Relaxed structures: amorphous Si71P17Al12 oxide

A learned potential made each cell by melting and quenching, and DFT then relaxed it at 0 K.

A cell of the glass, with its volume free (Al4O69P6Si24), relaxed in r2SCAN+rVV10:
103
Lattice="11.4279 0 0 0 11.4279 0 0 0 11.4279" pbc="T T T"
Si 10.178 3.03 0.329
O 6.679 2.729 0.624
Si 5.543 3.899 0.576
Si 2.252 5.55 0.605
O 5.575 7.356 0.705
O 0.729 6.149 0.825
O 1.517 1.629 0.89
O 10.14 10.626 0.915
Si 9.074 0.411 0.969
O 2.141 3.958 1.035
O 1.289 10.323 1.103
O 9.969 1.758 1.284
O 10.632 4.243 1.252
O 3.241 6.271 1.637
O 9.861 6.538 1.588
P 11.043 5.636 1.764
P 2.292 2.649 1.915
Si 11.331 10.14 1.937
O 5.082 4.525 1.999
O 7.955 0.15 2.07
O 3.625 2.146 2.162
O 11.113 8.697 2.532
Al 9.588 7.865 2.762
Si 4.098 5.54 2.866
O 8.412 9.103 2.877
O 1.276 2.784 3.061
O 0.204 5.401 3.149
O 11.268 11.212 3.233
Si 7.9 10.54 3.295
O 2.974 4.757 3.705
O 6.411 10.479 3.877
Al 1.357 4.325 3.97
O 4.808 6.48 4.015
O 9.469 6.791 4.081
O 6.788 1.872 4.283
O 9.011 11.239 4.391
P 10.532 11.283 4.599
O 10.969 1.121 5.311
O 4.175 10.084 5.309
Si 5.756 10.319 5.334
O 2.225 0.548 5.408
O 10.841 10.036 5.429
P 6.329 1.711 5.649
O 1.037 3.745 5.617
Si 5.116 6.491 5.644
Si 9.902 6.875 5.579
O 6.758 6.639 5.768
O 0.002 7.46 5.783
Al 1.122 1.778 5.873
O 1.858 9.373 5.92
O 5.854 0.311 6.117
O 5.112 2.605 6.073
O 6.703 9.304 6.13
Si 2.856 10.651 6.073
O 4.499 5.091 6.241
O 9.75 5.432 6.3
O 8.979 7.979 6.333
Si 0.364 8.961 6.259
Si 7.377 7.918 6.567
O 7.429 1.952 6.74
O 4.635 7.604 6.697
Si 4.987 3.861 7.116
Si 1.151 3.946 7.329
O 1.386 2.357 7.511
O 6.473 4.202 7.672
O 3.034 10.981 7.66
Si 9.753 4.836 7.8
O 0.019 9.151 7.817
O 2.135 5.128 7.862
Si 7.487 2.986 7.977
O 8.999 3.433 7.977
O 11.249 4.385 8.106
O 7.304 7.79 8.184
O 4.109 3.32 8.368
Al 4.537 7.945 8.436
O 2.848 7.601 8.704
O 9.062 5.86 8.818
O 4.9 9.618 8.849
Si 1.994 6.314 9.014
Si 3.867 10.807 9.048
O 0.435 6.835 9.132
Si 11.219 8.325 9.19
Si 8.393 7.261 9.264
O 6.999 2.322 9.37
O 4.429 0.886 9.461
O 9.636 8.265 9.512
O 5.285 6.841 9.617
Si 3.95 2.412 9.693
O 2.301 2.314 10.005
O 2.869 10.444 10.312
O 0.697 0.386 10.4
O 2.458 5.632 10.45
O 0.493 9.171 10.367
O 7.571 7.069 10.64
O 11.419 2.753 10.684
P 1.16 1.776 10.82
Si 7.645 2.273 10.841
O 8.897 3.34 10.868
P 6.055 6.683 10.932
Si 1.404 10.35 10.912
O 8.277 0.784 11.034
O 4.44 3.205 11.001
O 6.186 5.106 11.105

A cell of the glass, with its volume free (Al4O69P6Si24), relaxed in r2SCAN+rVV10:
103
Lattice="11.334 0 0 0 11.334 0 0 0 11.334" pbc="T T T"
Al 6.657 8.236 0.07
O 2.553 8.51 0.075
O 0.135 11.228 0.281
Si 9.628 7.017 0.445
O 1.866 4.837 0.478
O 0.593 2.589 0.657
O 8.03 2.577 0.802
O 5.288 2.45 0.903
Si 11.029 1.284 1.005
O 9.354 5.58 1.117
Si 5.187 4.06 1.153
O 5.071 11.168 1.412
O 10.262 8.141 1.516
Si 2.726 8.027 1.649
O 6.085 8.675 1.644
O 3.342 6.561 1.739
O 6.473 4.77 1.76
O 9.64 1.069 1.873
Si 2.621 5.105 1.882
Si 5.342 1.299 2.032
O 3.886 4.149 2.131
Al 8.095 5.136 2.201
Si 5.094 9.758 2.234
O 3.567 9.194 2.326
O 0.699 1.096 2.448
Si 8.34 1.908 2.403
O 1.316 7.806 2.377
O 6.841 1.356 2.684
Si 11.259 8.504 2.706
O 8.627 3.543 2.921
O 0.405 10.062 2.946
O 1.559 4.902 3.092
O 4.198 1.573 3.157
P 0.726 0.101 3.58
O 8.285 6.18 3.561
O 5.495 10.139 3.766
O 8.168 10.437 3.932
O 8.918 1.616 4.123
O 2.165 0.179 4.175
O 10.924 3.407 4.191
O 10.697 8.04 4.157
Si 3.162 1.521 4.372
Si 9.364 3.165 4.368
Si 1.1 4.008 4.359
O 2.161 2.782 4.517
Si 6.859 9.756 4.523
O 11.076 0.326 4.697
O 6.93 8.166 4.714
Si 7.798 6.837 4.909
Al 9.328 11.298 4.936
O 8.587 3.811 5.602
P 10.256 8.311 5.636
O 4.037 1.387 5.733
O 0.935 4.922 5.658
O 5.896 3.255 5.822
O 6.9 5.784 5.754
O 9.749 9.708 5.817
O 9.125 7.266 5.852
O 6.593 10.34 6.073
Si 7.126 4.261 6.199
O 8.496 0.634 6.403
O 0.068 8.025 6.558
Si 5.077 2.156 6.707
O 2.433 6.711 6.766
P 7.254 0.033 6.991
Si 1.567 5.396 7.078
O 1.882 9.967 7.202
O 6.199 1.1 7.312
Al 1.695 8.199 7.284
O 2.18 3.994 7.637
O 7.214 4.135 7.778
O 2.2 1.245 8.037
O 4.338 2.661 8.045
O 0.411 5.884 8.141
O 7.596 10.649 8.283
Si 1.679 11.086 8.331
Si 2.76 2.74 8.46
O 4.78 5.7 8.743
O 9.303 5.335 8.851
O 0.132 11.226 8.871
O 2.09 7.977 9.028
Si 7.949 4.547 9.117
Si 10.808 5.574 9.416
O 8.309 3.092 9.748
O 2.428 10.38 9.714
Si 7.803 10.624 9.908
O 2.382 2.933 10.025
O 0.033 4.192 10.034
O 6.943 5.319 10.09
P 5.404 5.775 10.057
P 1.89 8.971 10.126
O 9.348 10.245 10.178
Si 10.912 10.574 10.252
O 7.611 0.851 10.403
O 0.372 9.121 10.36
O 6.689 9.717 10.499
O 10.701 6.725 10.552
O 9.97 1.636 10.815
P 8.518 2.035 10.808
O 5.455 7.133 10.753
Si 1.229 3.627 10.952
O 4.769 4.741 11.061
O 8.262 7.647 11.279

A cell of the glass, with its volume free (Al4O69P6Si24), relaxed in r2SCAN+rVV10:
103
Lattice="11.3607 0 0 0 11.3607 0 0 0 11.3607" pbc="T T T"
O 6.895 0.005 0.025
Si 5.76 4.653 0.146
Si 8.305 3.153 0.238
Si 1.749 1.396 0.387
O 6.351 6.118 0.385
Si 8.347 0.168 0.7
O 6.805 3.518 0.67
O 0.467 7.576 0.668
O 8.722 1.747 0.815
O 4.28 4.598 0.786
O 3.008 7.094 0.8
O 2.327 9.578 0.822
O 9.321 4.3 0.861
O 0.9 2.567 1.14
Si 10.309 7.705 1.18
O 4.799 10.411 1.167
Si 1.851 8.114 1.299
O 2.697 0.706 1.508
Si 3.345 5.688 1.541
O 1.882 5.01 1.662
Si 3.289 10.589 1.688
O 9.931 6.359 2.064
O 10.135 8.971 2.115
Si 1.192 3.69 2.232
P 9.749 4.861 2.226
O 8.451 10.963 2.191
O 11.027 4.186 2.686
O 4.003 6.148 2.915
O 1.576 8.192 2.902
Si 9.225 9.886 3.124
O 8.631 4.583 3.235
O 3.211 10.2 3.253
O 2.077 3.191 3.464
O 8.157 8.975 3.826
Si 2.312 9.103 4.051
O 10.254 10.683 4.104
O 0.919 1.08 4.297
Si 4.352 6.886 4.3
O 5.864 7.326 4.338
Si 1.871 2.293 4.796
O 3.321 8.072 4.767
P 8.795 4.643 4.922
Si 0.186 11.148 4.949
Al 7.025 8.419 4.977
O 1.252 9.903 4.993
O 10.129 5.155 5.2
O 4.043 5.666 5.337
O 3.249 1.683 5.387
O 8.311 3.237 5.351
O 7.54 5.443 5.389
O 5.828 9.67 5.504
O 1.182 3.33 5.848
O 5.446 3.007 5.867
Al 6.811 3.968 6.12
O 11.102 0.405 6.398
O 5.516 0.541 6.416
Si 4.495 1.865 6.435
O 7.967 8.349 6.452
P 5.557 10.419 6.762
Si 4.019 5.551 6.899
O 0.923 7.578 7.112
O 8.911 10.818 7.243
Si 1.417 3.878 7.347
O 5.551 5.135 7.343
O 2.912 4.557 7.44
O 4.195 10.053 7.387
Si 10.018 0.573 7.569
O 3.743 7.044 7.572
Si 8.129 9.438 7.579
O 9.291 2.102 7.76
O 0.432 5.138 7.805
O 3.962 2.004 7.922
O 7.525 3.911 7.941
O 6.592 10.065 7.865
P 0.636 6.627 8.171
O 1.246 2.692 8.368
P 8.11 2.543 8.671
Si 6.46 5.05 8.703
O 2.305 11.32 8.764
O 7.073 1.55 8.883
Al 2.564 1.698 8.914
O 8.803 8.798 8.899
Si 3.514 10.328 8.874
O 10.706 0.417 8.998
P 3.277 7.337 9.02
O 7.014 6.469 9.122
O 10.787 6.936 9.094
O 1.927 6.57 9.248
O 2.941 8.807 9.203
Si 10.033 8.246 9.764
O 5.689 4.3 9.89
O 4.388 6.899 9.923
O 4.647 10.745 9.937
O 8.658 3.235 9.979
O 11.173 9.385 9.971
Si 10.896 10.949 10.358
Al 6.132 7.249 10.458
O 2.664 1.991 10.606
O 6.252 8.888 10.839
O 9.469 10.866 11.118
O 9.425 7.719 11.183
Si 5.665 10.335 11.155
O 0.635 0.305 11.264

A cell of the glass, with its volume free (Al4O69P6Si24), relaxed in r2SCAN+rVV10:
103
Lattice="11.3773 0 0 0 11.3773 0 0 0 11.3773" pbc="T T T"
Si 10.495 1.667 0.069
O 4.16 6.356 0.101
Si 2.646 6.925 0.069
O 4.607 1.209 0.196
O 10.886 6.816 0.227
O 4.47 3.727 0.283
O 6.408 10.898 0.42
P 10.298 10.07 0.522
P 4.861 11.117 0.48
O 8.749 9.688 0.615
O 10.334 0.21 0.796
Si 4.764 5.142 0.947
O 6.358 5.583 0.936
O 10.854 2.693 1.197
O 8.682 6.243 1.607
O 2.253 6.944 1.659
O 7.875 3.889 1.831
Al 10.449 6.239 1.779
P 7.516 5.354 1.931
O 10.968 9.625 1.917
O 4.396 10.824 1.935
O 7.901 1.1 2.441
O 11.169 4.864 2.495
O 4.235 5.024 2.469
Si 10.989 3.299 2.717
O 4.201 8.475 2.886
O 6.551 10.08 2.937
O 10.834 7.447 3.046
Si 2.798 7.652 2.979
Al 8.093 2.711 3.14
P 0.07 8.799 3.138
O 1.614 8.797 3.238
Si 4.971 9.874 3.225
O 3.308 1.706 3.294
O 6.979 5.795 3.318
O 0.929 2.576 3.381
Si 7.44 11.356 3.472
O 9.744 2.884 3.611
Si 3.7 5.108 3.998
P 2.305 2.416 4.073
O 2.888 6.522 4.131
O 7.004 3.43 4.312
O 8.64 10.662 4.333
O 2.698 3.9 4.445
O 11.041 9.56 4.382
O 6.566 0.832 4.562
Si 6.586 4.914 4.687
O 4.993 5.083 4.95
O 4.838 10.053 4.861
O 1.996 1.719 5.452
O 7.117 8.944 5.621
Si 8.276 10.095 5.823
O 7.341 5.663 5.886
Si 6.998 1.317 6.047
Si 11.235 9.561 6.038
Si 5.56 9.193 6.105
O 10.879 1.4 6.178
O 8.367 2.232 6.184
O 4.478 7.994 6.336
O 0.913 10.737 6.369
Si 1.026 0.979 6.534
O 0.48 8.165 6.487
O 9.689 9.686 6.524
O 7.58 11.281 6.692
O 5.823 2.052 6.798
Si 9.713 2.081 7.02
O 0.181 5.617 7.125
Si 7.457 5.754 7.508
O 2.495 6.797 7.549
O 10.261 3.425 7.632
Si 0.889 7.012 7.553
O 5.835 9.592 7.705
Si 3.624 7.938 7.759
O 9.023 5.694 7.869
O 1.5 1.434 8.005
O 7.089 7.25 8.024
Si 10.412 4.946 8.065
O 6.598 4.577 8.16
O 2.94 9.312 8.225
Al 6.006 2.964 8.256
O 9.442 1.129 8.368
Si 6.15 8.332 8.736
O 0.323 7.36 9.038
O 4.715 7.596 8.955
O 7.21 1.97 9.138
O 4.679 2.672 9.266
P 8.43 1.236 9.511
Si 1.539 1.275 9.638
O 10.843 4.989 9.63
Al 2.782 9.734 9.911
O 8.173 11.139 9.885
O 6.879 8.882 10.103
O 1.914 11.186 10.058
O 0.059 1.638 10.179
Si 0.215 6.287 10.281
O 2.463 2.34 10.455
Si 4.042 2.526 10.687
O 1.73 5.83 10.685
O 10.951 9.586 10.707
O 9.017 1.937 10.754
O 4.286 10.211 10.821
O 2.421 8.37 10.875
Si 7.529 10.076 10.942
